Relaxed surfaces of Tc8Co (I4/mmm)

Miller indices refer to the conventional cell with roughly a = 8.1 Å, c = 3.8 Å. A slab's termination, or an adsorbate's site, needn't be the most stable one. Unless it was free, the lattice is the bulk crystal's, which may come from another functional.

A (301) slab (10 Co and 80 Tc atoms), relaxed in r2SCAN:
90
Lattice="8.0868 0 0 0 14.0258 0 0 0 23.3038" pbc="T T F"
Tc 1.38 0.783 7.326
Co 4.043 0.764 7.31
Tc 6.707 0.783 7.326
Tc 0 3.089 7.311
Tc 2.706 3.089 7.335
Tc 5.38 3.089 7.335
Tc 1.329 5.474 7.303
Tc 6.758 5.474 7.303
Co 0 7.777 7.31
Tc 2.663 7.796 7.326
Tc 5.423 7.796 7.326
Tc 1.337 10.101 7.335
Tc 4.043 10.102 7.311
Tc 6.75 10.101 7.335
Tc 2.714 12.487 7.303
Tc 5.372 12.487 7.303
Tc 4.043 5.422 7.377
Tc 0 12.435 7.377
Tc 0 1.548 9.404
Tc 2.724 1.576 9.371
Tc 5.363 1.576 9.371
Tc 1.37 3.898 9.381
Co 4.043 3.894 9.394
Tc 6.716 3.898 9.381
Tc 0 6.236 9.359
Tc 2.708 6.198 9.425
Tc 5.378 6.198 9.425
Tc 1.319 8.589 9.371
Tc 4.043 8.561 9.404
Tc 6.767 8.589 9.371
Co 0 10.907 9.394
Tc 2.673 10.911 9.381
Tc 5.414 10.911 9.381
Tc 1.335 13.211 9.425
Tc 4.043 13.249 9.359
Tc 6.752 13.211 9.425
Tc 4.043 2.349 11.624
Tc 2.714 4.691 11.62
Tc 5.372 4.691 11.62
Tc 0 9.362 11.624
Tc 1.329 11.703 11.62
Tc 6.758 11.703 11.62
Co 0 0 11.652
Tc 2.675 0 11.652
Tc 5.411 0 11.652
Tc 1.329 2.322 11.684
Tc 6.758 2.322 11.684
Tc 0 4.664 11.68
Tc 1.368 7.013 11.652
Co 4.043 7.013 11.652
Tc 6.719 7.013 11.652
Tc 2.714 9.335 11.684
Tc 5.372 9.335 11.684
Tc 4.043 11.677 11.68
Tc 1.335 0.815 13.879
Tc 4.043 0.777 13.945
Tc 6.752 0.815 13.879
Co 0 3.119 13.91
Tc 2.673 3.115 13.923
Tc 5.414 3.115 13.923
Tc 1.319 5.437 13.933
Tc 6.767 5.437 13.933
Tc 4.043 5.465 13.9
Tc 0 7.79 13.945
Tc 2.708 7.828 13.879
Tc 5.378 7.828 13.879
Tc 1.37 10.128 13.923
Co 4.043 10.131 13.91
Tc 6.716 10.128 13.923
Tc 0 12.478 13.9
Tc 2.724 12.45 13.933
Tc 5.363 12.45 13.933
Tc 0 1.591 15.927
Tc 4.043 8.604 15.927
Tc 2.714 1.539 16
Tc 5.372 1.539 16
Tc 1.337 3.924 15.969
Tc 4.043 3.924 15.993
Tc 6.75 3.924 15.969
Co 0 6.249 15.994
Tc 2.663 6.23 15.978
Tc 5.423 6.23 15.978
Tc 1.329 8.552 16
Tc 6.758 8.552 16
Tc 0 10.936 15.993
Tc 2.706 10.937 15.969
Tc 5.38 10.937 15.969
Tc 1.38 13.243 15.978
Tc 6.707 13.243 15.978
Co 4.043 13.262 15.994

A (100) slab (4 Co and 32 Tc atoms), relaxed in r2SCAN:
36
Lattice="3.8199 0 0 0 8.0868 0 0 0 29.3319" pbc="T T F"
Tc 1.91 1.335 7.427
Tc 1.91 4.043 7.436
Tc 1.91 6.752 7.427
Tc 0 2.591 8.481
Tc 0 5.496 8.481
Co 0 0 8.644
Tc 1.91 1.299 9.894
Tc 1.91 4.043 9.931
Tc 1.91 6.788 9.894
Tc 0 0 11.281
Tc 0 2.73 11.298
Tc 0 5.357 11.298
Co 1.91 4.043 12.646
Tc 1.91 1.387 12.683
Tc 1.91 6.699 12.683
Tc 0 2.732 13.946
Tc 0 5.355 13.946
Tc 0 0 14.028
Tc 1.91 4.043 15.304
Tc 1.91 1.311 15.385
Tc 1.91 6.775 15.385
Tc 0 2.656 16.649
Tc 0 5.43 16.649
Co 0 0 16.685
Tc 1.91 1.314 18.034
Tc 1.91 6.773 18.034
Tc 1.91 4.043 18.051
Tc 0 0 19.4
Tc 0 2.745 19.438
Tc 0 5.342 19.438
Co 1.91 4.043 20.688
Tc 1.91 1.453 20.85
Tc 1.91 6.634 20.85
Tc 0 0 21.895
Tc 0 2.709 21.905
Tc 0 5.378 21.905

A (211) slab (8 Co and 64 Tc atoms), relaxed in r2SCAN:
72
Lattice="8.9436 0 0 -3.2631 10.6356 0 0 0 24.1125" pbc="T T F"
Tc 4.14 0.62 7.394
Tc 2.112 2.426 7.406
Tc 0.065 4.157 7.384
Tc 6.98 5.938 7.394
Tc 4.952 7.743 7.406
Tc 2.905 9.475 7.384
Tc 6.459 1.318 8.203
Co 4.487 3.055 8.209
Tc 2.448 4.784 8.163
Tc 0.356 6.636 8.203
Co -1.617 8.373 8.209
Tc 5.288 10.102 8.163
Tc 6.908 3.865 8.949
Tc 0.804 9.183 8.949
Tc 2.022 0.246 9.012
Tc 0.06 2.072 8.953
Tc 4.862 5.563 9.012
Tc 2.901 7.39 8.953
Tc 4.482 1.022 9.798
Tc 2.479 2.836 9.814
Tc 0.436 4.596 9.806
Tc -1.621 6.34 9.798
Tc 5.319 8.154 9.814
Tc 3.276 9.913 9.806
Tc 4.837 3.563 10.737
Co 2.824 5.309 10.729
Tc -1.266 8.881 10.737
Co 5.664 10.627 10.729
Tc 6.933 1.756 10.815
Tc 0.83 7.074 10.815
Tc 2.357 0.71 11.556
Tc 0.384 2.473 11.575
Tc 7.291 4.263 11.596
Tc 5.197 6.028 11.556
Tc 3.224 7.791 11.575
Tc 1.188 9.58 11.596
Tc 2.861 3.299 12.517
Tc 0.825 5.088 12.538
Tc 5.702 8.616 12.517
Tc 3.665 10.406 12.538
Tc 4.955 1.534 12.557
Tc -1.148 6.851 12.557
Tc 0.379 0.487 13.297
Tc 3.219 5.805 13.297
Co 7.329 2.252 13.383
Tc 5.315 3.998 13.376
Co 1.225 7.57 13.383
Tc -0.789 9.316 13.376
Tc 2.83 1.221 14.315
Tc 0.773 2.966 14.307
Tc -1.27 4.725 14.298
Tc 5.67 6.539 14.315
Tc 3.613 8.283 14.307
Tc 1.57 10.043 14.298
Tc 5.29 1.998 15.1
Tc -0.813 7.316 15.1
Tc 7.252 0.171 15.159
Tc 3.245 3.696 15.164
Tc 1.148 5.489 15.159
Tc 6.085 9.014 15.164
Tc 0.853 0.926 15.91
Tc 7.704 2.777 15.95
Co 5.666 4.506 15.904
Tc 3.693 6.243 15.91
Tc 1.601 8.095 15.95
Co -0.438 9.824 15.904
Tc 3.172 1.623 16.719
Tc 1.144 3.404 16.729
Tc -0.903 5.135 16.707
Tc 6.012 6.941 16.719
Tc 3.984 8.722 16.729
Tc 1.937 10.453 16.707
